Relaxed surfaces of SmCuPb (P63mc)

Miller indices refer to the conventional cell with roughly a = 4.6 Å, c = 7.5 Å. A slab's termination, or an adsorbate's site, needn't be the most stable one. Unless it was free, the lattice is the bulk crystal's, which may come from another functional.

A (10-12) slab (6 Cu, 6 Pb and 6 Sm atoms), relaxed in RPBE with the first 6 atoms held:
18
Lattice="4.7227 0 0 0 11.197 0 0 0 22.4859" pbc="T T F"
Cu 0 8.141 10.523
Pb 2.361 3.018 11.032
Sm 0 5.22 11.391
Sm 2.361 10.818 11.391
Cu 0 1.546 11.454
Pb 2.361 7.62 11.963
Pb 0 6.122 8.143
Sm 2.361 8.255 8.609
Cu 2.361 0.825 8.661
Sm 0 2.732 8.681
Pb 0 10.64 9.015
Cu 2.361 5.093 9.181
Cu 2.361 5.308 13.47
Pb 0 0.08 13.977
Sm 0 7.876 14.093
Cu 2.361 9.843 14.062
Sm 2.361 2.335 14.214
Pb 0 4.603 14.777

A (10-12) slab (6 Cu, 6 Pb and 6 Sm atoms), relaxed in RPBE with the first 8 atoms held:
18
Lattice="4.7227 0 0 0 11.197 0 0 0 22.4859" pbc="T T F"
Pb 0 6.122 6.893
Cu 2.361 0.825 7.411
Sm 0 2.732 7.431
Sm 2.361 8.255 7.359
Pb 0 10.64 7.765
Cu 2.361 5.093 7.931
Cu 0 8.141 9.273
Pb 2.361 3.018 9.782
Sm 0 5.233 10.214
Sm 2.361 10.895 10.164
Cu 0 1.707 10.473
Pb 2.361 7.643 10.656
Cu 2.361 5.381 12.265
Pb 0 0.095 12.833
Sm 0 7.907 12.816
Cu 2.361 9.858 12.802
Sm 2.361 2.377 12.988
Pb 0 4.64 13.562

A (10-12) slab (6 Cu, 6 Pb and 6 Sm atoms), relaxed in RPBE with the first 10 atoms held:
18
Lattice="4.7227 0 0 0 11.197 0 0 0 22.4859" pbc="T T F"
Pb 0 4.603 6.458
Sm 2.361 2.335 7.022
Sm 0 7.876 7.143
Cu 2.361 9.843 7.173
Pb 0 0.08 7.259
Cu 2.361 5.308 7.766
Pb 2.361 7.62 9.273
Cu 0 1.546 9.782
Sm 0 5.22 9.845
Sm 2.361 10.818 9.845
Pb 2.361 2.937 10.293
Cu 0 8.192 10.737
Cu 2.361 5.088 12.06
Pb 0 10.646 12.238
Cu 2.361 0.814 12.592
Sm 0 2.732 12.59
Sm 2.361 8.259 12.634
Pb 0 6.124 13.093

A (10-12) slab with H added as an adsorbate (12 Cu, 1 H, 12 Pb and 12 Sm atoms), relaxed in RPBE with the first 20 atoms held:
37
Lattice="9.4455 0 0 0 11.197 0 0 0 22.4859" pbc="T T F"
Pb 0 4.603 6.458
Pb 4.723 4.603 6.458
Sm 2.361 2.335 7.022
Sm 7.084 2.335 7.022
Sm 0 7.876 7.143
Sm 4.723 7.876 7.143
Cu 2.361 9.843 7.173
Cu 7.084 9.843 7.173
Pb 0 0.08 7.259
Pb 4.723 0.08 7.259
Cu 2.361 5.308 7.766
Cu 7.084 5.308 7.766
Pb 2.361 7.62 9.273
Pb 7.084 7.62 9.273
Cu 0 1.546 9.782
Cu 4.723 1.546 9.782
Sm 0 5.22 9.845
Sm 4.723 5.22 9.845
Sm 2.361 10.818 9.845
Sm 7.084 10.818 9.845
Pb 2.361 2.976 10.146
Pb 7.084 2.932 10.372
Cu 0.003 8.199 10.736
Cu 4.72 8.199 10.736
Cu 2.361 5.123 11.971
Cu 7.084 5.082 12.085
Pb 4.758 10.643 12.212
Pb 9.41 10.643 12.212
Cu 7.084 0.935 12.563
Sm 0.192 2.696 12.599
Sm 4.531 2.696 12.599
Sm 7.084 8.234 12.63
Sm 2.361 8.279 12.639
Cu 2.361 0.542 12.851
Pb 0.01 6.11 13.084
Pb 4.712 6.11 13.084
H 2.361 2.026 13.562

A (10-12) slab with H added as an adsorbate (12 Cu, 1 H, 12 Pb and 12 Sm atoms), relaxed in RPBE with the first 16 atoms held:
37
Lattice="9.4455 0 0 0 11.197 0 0 0 22.4859" pbc="T T F"
Pb 0 6.122 6.893
Pb 4.723 6.122 6.893
Cu 2.361 0.825 7.411
Cu 7.084 0.825 7.411
Sm 0 2.732 7.431
Sm 4.723 2.732 7.431
Sm 2.361 8.255 7.359
Sm 7.084 8.255 7.359
Pb 0 10.64 7.765
Pb 4.723 10.64 7.765
Cu 2.361 5.093 7.931
Cu 7.084 5.093 7.931
Cu 0 8.141 9.273
Cu 4.723 8.141 9.273
Pb 2.361 3.018 9.782
Pb 7.084 3.018 9.782
Sm 4.742 5.246 10.202
Sm 9.426 5.246 10.202
Sm 2.361 10.885 10.204
Sm 7.084 10.872 10.18
Cu 0 1.679 10.421
Cu 4.723 1.679 10.421
Pb 2.361 7.623 10.556
Pb 7.084 7.645 10.752
Cu 2.361 5.34 12.209
Cu 7.084 5.367 12.279
Pb 4.769 0.111 12.79
Pb 9.399 0.111 12.79
Cu 7.084 9.749 12.78
Sm 0.235 7.94 12.875
Sm 4.487 7.94 12.875
Sm 2.361 2.341 12.968
Sm 7.084 2.393 13
Cu 2.361 10.017 13.052
Pb 0.013 4.625 13.535
Pb 4.71 4.625 13.535
H 2.361 8.58 13.905

A (10-12) slab with S added as an adsorbate (12 Cu, 12 Pb, 1 S and 12 Sm atoms), relaxed in RPBE with the first 20 atoms held:
37
Lattice="9.4455 0 0 0 11.197 0 0 0 22.4859" pbc="T T F"
Pb 0 4.603 6.458
Pb 4.723 4.603 6.458
Sm 2.361 2.335 7.022
Sm 7.084 2.335 7.022
Sm 0 7.876 7.143
Sm 4.723 7.876 7.143
Cu 2.361 9.843 7.173
Cu 7.084 9.843 7.173
Pb 0 0.08 7.259
Pb 4.723 0.08 7.259
Cu 2.361 5.308 7.766
Cu 7.084 5.308 7.766
Pb 2.361 7.62 9.273
Pb 7.084 7.62 9.273
Cu 0 1.546 9.782
Cu 4.723 1.546 9.782
Sm 0 5.22 9.845
Sm 4.723 5.22 9.845
Sm 2.361 10.818 9.845
Sm 7.084 10.818 9.845
Pb 2.361 2.987 10.138
Pb 7.084 2.918 10.396
Cu 4.726 8.173 10.722
Cu 9.442 8.173 10.722
Cu 2.361 5.11 11.992
Cu 7.084 5.111 12.059
Pb 4.75 10.627 12.15
Pb 9.418 10.627 12.15
Cu 7.084 0.861 12.559
Sm 2.361 8.269 12.635
Sm 7.084 8.256 12.637
Sm 0.222 2.698 12.704
Sm 4.5 2.698 12.704
Cu 2.361 0.345 13.013
Pb 0.004 6.144 13.061
Pb 4.719 6.144 13.061
S 2.361 2.248 14.268

A (10-12) slab (12 Cu, 12 Pb and 12 Sm atoms), relaxed in RPBE with the first 20 atoms held:
36
Lattice="9.4455 0 0 0 11.197 0 0 0 22.4859" pbc="T T F"
Pb 0 4.603 6.458
Pb 4.723 4.603 6.458
Sm 2.361 2.335 7.022
Sm 7.084 2.335 7.022
Sm 0 7.876 7.143
Sm 4.723 7.876 7.143
Cu 2.361 9.843 7.173
Cu 7.084 9.843 7.173
Pb 0 0.08 7.259
Pb 4.723 0.08 7.259
Cu 2.361 5.308 7.766
Cu 7.084 5.308 7.766
Pb 2.361 7.62 9.273
Pb 7.084 7.62 9.273
Cu 0 1.546 9.782
Cu 4.723 1.546 9.782
Sm 0 5.22 9.845
Sm 4.723 5.22 9.845
Sm 2.361 10.818 9.845
Sm 7.084 10.818 9.845
Pb 2.361 2.931 10.299
Pb 7.084 2.935 10.292
Cu 0 8.199 10.743
Cu 4.723 8.199 10.743
Cu 2.361 5.111 12.042
Cu 7.084 5.116 12.032
Pb 4.724 10.657 12.245
Pb 9.444 10.657 12.245
Cu 2.361 0.84 12.566
Cu 7.084 0.835 12.57
Sm 4.728 2.744 12.592
Sm 9.441 2.744 12.592
Sm 2.361 8.281 12.64
Sm 7.084 8.282 12.64
Pb 4.724 6.133 13.091
Pb 9.444 6.133 13.091

A (10-12) slab with CH3 added as an adsorbate (1 C, 12 Cu, 3 H, 12 Pb and 12 Sm atoms), relaxed in RPBE with the first 20 atoms held:
40
Lattice="9.4455 0 0 0 11.197 0 0 0 22.4859" pbc="T T F"
Pb 0 4.603 6.458
Pb 4.723 4.603 6.458
Sm 2.361 2.335 7.022
Sm 7.084 2.335 7.022
Sm 0 7.876 7.143
Sm 4.723 7.876 7.143
Cu 2.361 9.843 7.173
Cu 7.084 9.843 7.173
Pb 0 0.08 7.259
Pb 4.723 0.08 7.259
Cu 2.361 5.308 7.766
Cu 7.084 5.308 7.766
Pb 2.361 7.62 9.273
Pb 7.084 7.62 9.273
Cu 0 1.546 9.782
Cu 4.723 1.546 9.782
Sm 0 5.22 9.845
Sm 4.723 5.22 9.845
Sm 2.361 10.818 9.845
Sm 7.084 10.818 9.845
Pb 2.361 2.959 10.19
Pb 7.084 2.928 10.371
Cu 0 8.201 10.731
Cu 4.723 8.201 10.731
Cu 2.361 5.161 11.941
Cu 7.084 5.088 12.081
Pb 4.736 10.647 12.194
Pb 9.432 10.647 12.194
Cu 7.084 0.904 12.579
Sm 0.161 2.675 12.615
Sm 4.562 2.675 12.615
Sm 2.361 8.271 12.626
Sm 7.084 8.254 12.625
Cu 2.362 0.65 12.883
Pb 0.007 6.121 13.082
Pb 4.716 6.121 13.082
H 2.362 3.264 14.198
C 2.362 2.156 14.347
H 1.499 1.95 15.012
H 3.223 1.95 15.013

A (10-12) slab with CH3 added as an adsorbate (1 C, 12 Cu, 3 H, 12 Pb and 12 Sm atoms), relaxed in RPBE with the first 16 atoms held:
40
Lattice="9.4455 0 0 0 11.197 0 0 0 22.4859" pbc="T T F"
Pb 0 6.122 6.893
Pb 4.723 6.122 6.893
Cu 2.361 0.825 7.411
Cu 7.084 0.825 7.411
Sm 0 2.732 7.431
Sm 4.723 2.732 7.431
Sm 2.361 8.255 7.359
Sm 7.084 8.255 7.359
Pb 0 10.64 7.765
Pb 4.723 10.64 7.765
Cu 2.361 5.093 7.931
Cu 7.084 5.093 7.931
Cu 0 8.141 9.273
Cu 4.723 8.141 9.273
Pb 2.361 3.018 9.782
Pb 7.084 3.018 9.782
Sm 4.738 5.245 10.2
Sm 9.43 5.245 10.2
Sm 2.361 10.875 10.226
Sm 7.085 10.872 10.167
Cu 0 1.672 10.41
Cu 4.722 1.668 10.405
Pb 2.361 7.636 10.595
Pb 7.084 7.645 10.732
Cu 2.361 5.33 12.192
Cu 7.084 5.366 12.275
Pb 4.732 0.103 12.769
Pb 9.436 0.103 12.772
Cu 7.084 9.793 12.782
Sm 0.177 7.942 12.872
Sm 4.547 7.942 12.872
Sm 2.362 2.365 12.969
Sm 7.083 2.368 12.988
Cu 2.361 9.853 13.081
Pb 0.006 4.621 13.535
Pb 4.716 4.622 13.536
C 2.36 8.546 14.727
H 1.493 7.91 15.032
H 3.192 7.854 15.004
H 2.393 9.337 15.493
